Relaxed surfaces of MoRu2 (Cmcm)

Miller indices refer to the conventional cell with roughly a = 8.2 Å, b = 4.8 Å, c = 4.3 Å. A slab's termination, or an adsorbate's site, needn't be the most stable one. Unless it was free, the lattice is the bulk crystal's, which may come from another functional.

A (311) slab (8 Mo and 16 Ru atoms), relaxed in RPBE:
24
Lattice="6.5016 0 0 1.1873 6.4034 0 0 0 21.2822" pbc="T T F"
Ru 2.554 2.014 7.382
Ru 7.249 4.223 7.362
Mo 4.29 0.034 7.451
Ru 6.397 1.696 7.709
Ru 4.59 3.817 7.684
Mo 2.691 5.907 7.734
Ru 4.276 1.729 9.436
Mo 2.533 3.846 9.4
Ru 7.216 6.05 9.421
Ru 1.649 1.321 9.704
Mo 6.327 3.493 9.659
Ru 4.59 5.65 9.709
Mo 6.092 1.418 11.623
Ru 4.269 3.59 11.578
Ru 2.515 5.664 11.573
Ru 1.642 3.182 11.846
Mo 3.385 1.065 11.882
Ru 6.391 5.264 11.861
Mo 4.414 5.407 13.548
Ru 1.327 1.094 13.598
Ru 6.022 3.215 13.574
Mo 1.627 4.877 13.831
Ru 5.17 0.688 13.92
Ru 3.363 2.897 13.9

A (311) slab with CO added as an adsorbate (1 C, 8 Mo, 1 O and 16 Ru atoms), relaxed in RPBE with the first 12 atoms held:
26
Lattice="6.5016 0 0 1.1873 6.4034 0 0 0 21.2822" pbc="T T F"
Ru 2.554 2.014 6.132
Ru 7.249 4.223 6.112
Mo 4.29 0.034 6.201
Ru 4.59 3.817 6.434
Ru 6.397 1.696 6.459
Mo 2.691 5.907 6.484
Ru 4.276 1.729 8.186
Mo 2.533 3.846 8.15
Ru 7.216 6.05 8.171
Mo 6.327 3.493 8.409
Ru 1.649 1.321 8.454
Ru 4.59 5.65 8.459
Ru 4.311 3.625 10.321
Ru 2.532 5.678 10.273
Mo 6.085 1.426 10.374
Mo 3.37 1.078 10.623
Ru 1.668 3.202 10.599
Ru 6.426 5.287 10.619
Ru 6.022 3.23 12.315
Mo 4.408 5.39 12.304
Ru 1.292 1.074 12.412
Mo 1.6 5.047 12.647
Ru 5.117 0.702 12.655
Ru 3.426 2.783 12.653
C 1.573 2.801 13.473
O 1.087 3.645 14.315

A (311) slab with CO added as an adsorbate (1 C, 8 Mo, 1 O and 16 Ru atoms), relaxed in RPBE with the first 12 atoms held:
26
Lattice="6.5016 0 0 1.1873 6.4034 0 0 0 21.2822" pbc="T T F"
Ru 2.554 2.014 6.132
Ru 7.249 4.223 6.112
Mo 4.29 0.034 6.201
Ru 4.59 3.817 6.434
Ru 6.397 1.696 6.459
Mo 2.691 5.907 6.484
Ru 4.276 1.729 8.186
Mo 2.533 3.846 8.15
Ru 7.216 6.05 8.171
Mo 6.327 3.493 8.409
Ru 1.649 1.321 8.454
Ru 4.59 5.65 8.459
Ru 4.308 3.616 10.297
Ru 2.525 5.664 10.338
Mo 6.1 1.418 10.371
Mo 3.389 1.057 10.612
Ru 1.651 3.176 10.595
Ru 6.396 5.272 10.598
Ru 1.321 1.099 12.35
Ru 6.057 3.229 12.309
Mo 4.445 5.386 12.293
Mo 1.61 4.918 12.583
Ru 5.174 0.669 12.664
Ru 3.347 2.921 12.775
C 3.202 2.774 14.662
O 3.131 2.696 15.824

A (311) slab with CO added as an adsorbate (1 C, 8 Mo, 1 O and 16 Ru atoms), relaxed in RPBE with the first 12 atoms held:
26
Lattice="6.5016 0 0 1.1873 6.4034 0 0 0 21.2822" pbc="T T F"
Ru 2.554 2.014 6.132
Ru 7.249 4.223 6.112
Mo 4.29 0.034 6.201
Ru 4.59 3.817 6.434
Ru 6.397 1.696 6.459
Mo 2.691 5.907 6.484
Ru 4.276 1.729 8.186
Mo 2.533 3.846 8.15
Ru 7.216 6.05 8.171
Mo 6.327 3.493 8.409
Ru 1.649 1.321 8.454
Ru 4.59 5.65 8.459
Ru 4.281 3.587 10.257
Ru 2.521 5.674 10.289
Mo 6.112 1.413 10.368
Mo 3.392 1.105 10.629
Ru 1.661 3.201 10.613
Ru 6.388 5.25 10.608
Mo 4.404 5.393 12.266
Ru 1.323 1.108 12.406
Ru 6.006 3.149 12.376
Mo 1.572 5.058 12.632
Ru 5.126 0.643 12.652
Ru 3.456 2.883 12.661
C 1.156 2.839 13.461
O 1.879 3.578 14.251
